Relaxed surfaces of ScTiN2 (I41/amd)

Miller indices refer to the conventional cell with roughly a = 4.3 Å, c = 8.7 Å. A slab's termination, or an adsorbate's site, needn't be the most stable one. Unless it was free, the lattice is the bulk crystal's, which may come from another functional.

A (100) slab (16 N, 8 Sc and 8 Ti atoms), relaxed in RPBE:
32
Lattice="4.3978 0 0 0 8.7987 0 0 0 21.4967" pbc="T T F"
Sc 2.199 2.231 7.456
N 0 2.274 7.451
N 2.199 4.478 7.455
N 0 6.521 7.455
N 2.199 8.724 7.451
Sc 0 8.768 7.456
Ti 0 4.43 7.651
Ti 2.199 6.568 7.651
N 0 0.037 9.586
N 2.199 2.163 9.586
N 0 4.375 9.632
N 2.199 6.624 9.632
Ti 2.199 0.019 9.653
Ti 0 2.181 9.653
Sc 2.199 4.379 9.697
Sc 0 6.619 9.697
Sc 2.199 2.22 11.8
Ti 0 4.418 11.844
Ti 2.199 6.58 11.844
Sc 0 8.779 11.8
N 0 2.224 11.865
N 2.199 4.436 11.911
N 0 6.562 11.911
N 2.199 8.774 11.865
Ti 2.199 0.031 13.845
Ti 0 2.169 13.845
N 0 0.078 14.042
N 2.199 2.121 14.042
N 0 4.325 14.046
Sc 2.199 4.368 14.041
Sc 0 6.63 14.041
N 2.199 6.673 14.046

A (100) slab with H added as an adsorbate (1 H, 32 N, 16 Sc and 16 Ti atoms), relaxed in RPBE with the first 32 atoms held:
65
Lattice="8.7956 0 0 0 8.7987 0 0 0 21.4967" pbc="T T F"
Sc 2.199 2.231 6.206
Sc 6.597 2.231 6.206
N 0 2.274 6.201
N 4.398 2.274 6.201
N 2.199 4.478 6.205
N 6.597 4.478 6.205
N 0 6.521 6.205
N 4.398 6.521 6.205
N 2.199 8.724 6.201
N 6.597 8.724 6.201
Sc 0 8.768 6.206
Sc 4.398 8.768 6.206
Ti 0 4.43 6.401
Ti 4.398 4.43 6.401
Ti 2.199 6.568 6.401
Ti 6.597 6.568 6.401
N 0 0.037 8.336
N 4.398 0.037 8.336
N 2.199 2.163 8.336
N 6.597 2.163 8.336
Ti 2.199 0.019 8.403
Ti 6.597 0.019 8.403
Ti 0 2.181 8.403
Ti 4.398 2.181 8.403
N 0 4.375 8.382
Sc 2.199 4.379 8.447
N 4.398 4.375 8.382
Sc 6.597 4.379 8.447
Sc 0 6.619 8.447
N 2.199 6.624 8.382
Sc 4.398 6.619 8.447
N 6.597 6.624 8.382
Sc 6.597 2.215 10.548
Sc 2.199 2.185 10.559
N 4.399 2.225 10.614
N 8.794 2.225 10.614
Ti 0.007 4.419 10.602
Ti 4.391 4.419 10.602
Ti 6.597 6.589 10.599
Sc 0.028 8.78 10.564
N 2.199 8.758 10.577
Sc 4.37 8.78 10.564
N 6.597 8.774 10.61
N 2.199 4.432 10.657
N 6.597 4.439 10.658
N 0.003 6.567 10.669
Ti 2.199 6.603 10.652
N 4.395 6.567 10.669
Ti 6.597 0.027 12.588
Ti 4.422 2.168 12.602
Ti 8.772 2.168 12.602
N 2.199 6.632 12.72
Ti 2.199 0.083 12.843
N 4.424 0.09 12.794
N 8.769 0.09 12.794
N 2.199 2.129 12.792
N 6.597 2.135 12.784
N 4.4 4.327 12.792
N 8.794 4.327 12.792
Sc 2.199 4.356 12.789
Sc 6.597 4.38 12.79
Sc 0.006 6.64 12.813
Sc 4.392 6.64 12.813
N 6.597 6.682 12.79
H 2.199 8.666 14.609

A (100) slab with H added as an adsorbate (1 H, 32 N, 16 Sc and 16 Ti atoms), relaxed in RPBE with the first 32 atoms held:
65
Lattice="8.7956 0 0 0 8.7987 0 0 0 21.4967" pbc="T T F"
Sc 2.199 2.231 6.206
Sc 6.597 2.231 6.206
N 0 2.274 6.201
N 4.398 2.274 6.201
N 2.199 4.478 6.205
N 6.597 4.478 6.205
N 0 6.521 6.205
N 4.398 6.521 6.205
N 2.199 8.724 6.201
N 6.597 8.724 6.201
Sc 0 8.768 6.206
Sc 4.398 8.768 6.206
Ti 0 4.43 6.401
Ti 4.398 4.43 6.401
Ti 2.199 6.568 6.401
Ti 6.597 6.568 6.401
N 0 0.037 8.336
N 4.398 0.037 8.336
N 2.199 2.163 8.336
N 6.597 2.163 8.336
Ti 2.199 0.019 8.403
Ti 6.597 0.019 8.403
Ti 0 2.181 8.403
Ti 4.398 2.181 8.403
N 0 4.375 8.382
Sc 2.199 4.379 8.447
N 4.398 4.375 8.382
Sc 6.597 4.379 8.447
Sc 0 6.619 8.447
N 2.199 6.624 8.382
Sc 4.398 6.619 8.447
N 6.597 6.624 8.382
Sc 2.195 2.24 10.557
N 4.391 2.231 10.616
Sc 6.592 2.217 10.552
N 8.792 2.218 10.603
Ti 0.015 4.428 10.649
Ti 4.367 4.425 10.611
Ti 2.184 6.571 10.649
Ti 6.628 6.574 10.611
Sc 0.004 8.759 10.557
N 2.203 8.78 10.603
Sc 4.403 8.782 10.552
N 6.603 8.767 10.617
N 2.194 4.447 10.689
N 6.585 4.432 10.66
N 0.004 6.552 10.689
N 4.409 6.566 10.66
Ti 2.206 0.048 12.582
Ti 6.618 0.022 12.604
Ti 4.376 2.177 12.604
Ti 8.788 2.152 12.582
N 8.747 4.256 12.667
N 2.247 6.743 12.667
N 0.007 0.063 12.805
N 4.399 0.086 12.788
N 2.192 2.137 12.805
N 6.595 2.113 12.788
N 4.376 4.331 12.805
Sc 6.579 4.355 12.787
Sc 4.416 6.643 12.787
N 6.618 6.668 12.805
Sc 2.147 4.405 12.961
Sc 0.052 6.593 12.961
H 1.099 5.499 14.505

A (100) slab with H added as an adsorbate (1 H, 32 N, 16 Sc and 16 Ti atoms), relaxed in RPBE with the first 32 atoms held:
65
Lattice="8.7956 0 0 0 8.7987 0 0 0 21.4967" pbc="T T F"
Sc 2.199 2.231 6.206
Sc 6.597 2.231 6.206
N 0 2.274 6.201
N 4.398 2.274 6.201
N 2.199 4.478 6.205
N 6.597 4.478 6.205
N 0 6.521 6.205
N 4.398 6.521 6.205
N 2.199 8.724 6.201
N 6.597 8.724 6.201
Sc 0 8.768 6.206
Sc 4.398 8.768 6.206
Ti 0 4.43 6.401
Ti 4.398 4.43 6.401
Ti 2.199 6.568 6.401
Ti 6.597 6.568 6.401
N 0 0.037 8.336
N 4.398 0.037 8.336
N 2.199 2.163 8.336
N 6.597 2.163 8.336
Ti 2.199 0.019 8.403
Ti 6.597 0.019 8.403
Ti 0 2.181 8.403
Ti 4.398 2.181 8.403
N 0 4.375 8.382
Sc 2.199 4.379 8.447
N 4.398 4.375 8.382
Sc 6.597 4.379 8.447
Sc 0 6.619 8.447
N 2.199 6.624 8.382
Sc 4.398 6.619 8.447
N 6.597 6.624 8.382
N 0.001 2.225 10.614
Sc 2.199 2.242 10.561
N 4.397 2.225 10.614
Sc 6.597 2.225 10.551
Ti 0.042 4.419 10.635
Ti 4.356 4.419 10.635
Ti 6.597 6.569 10.605
Sc 0.003 8.777 10.552
N 2.199 8.773 10.607
Sc 4.395 8.777 10.552
N 6.597 8.77 10.611
N 2.199 4.442 10.665
N 6.597 4.435 10.66
Ti 2.199 6.544 10.655
N 0 6.558 10.674
N 4.398 6.558 10.674
Ti 2.199 0.041 12.589
Ti 6.597 0.025 12.595
Ti -0.001 2.16 12.599
Ti 4.398 2.16 12.599
N 4.409 4.314 12.75
N 8.784 4.314 12.75
N 2.199 6.718 12.71
N 4.401 0.074 12.788
N 8.792 0.074 12.788
N 2.199 2.105 12.797
N 6.597 2.115 12.786
Sc 6.597 4.359 12.792
Sc 0.006 6.628 12.824
Sc 4.392 6.628 12.824
N 6.597 6.671 12.796
Sc 2.199 4.342 13.063
H 2.199 4.805 14.934
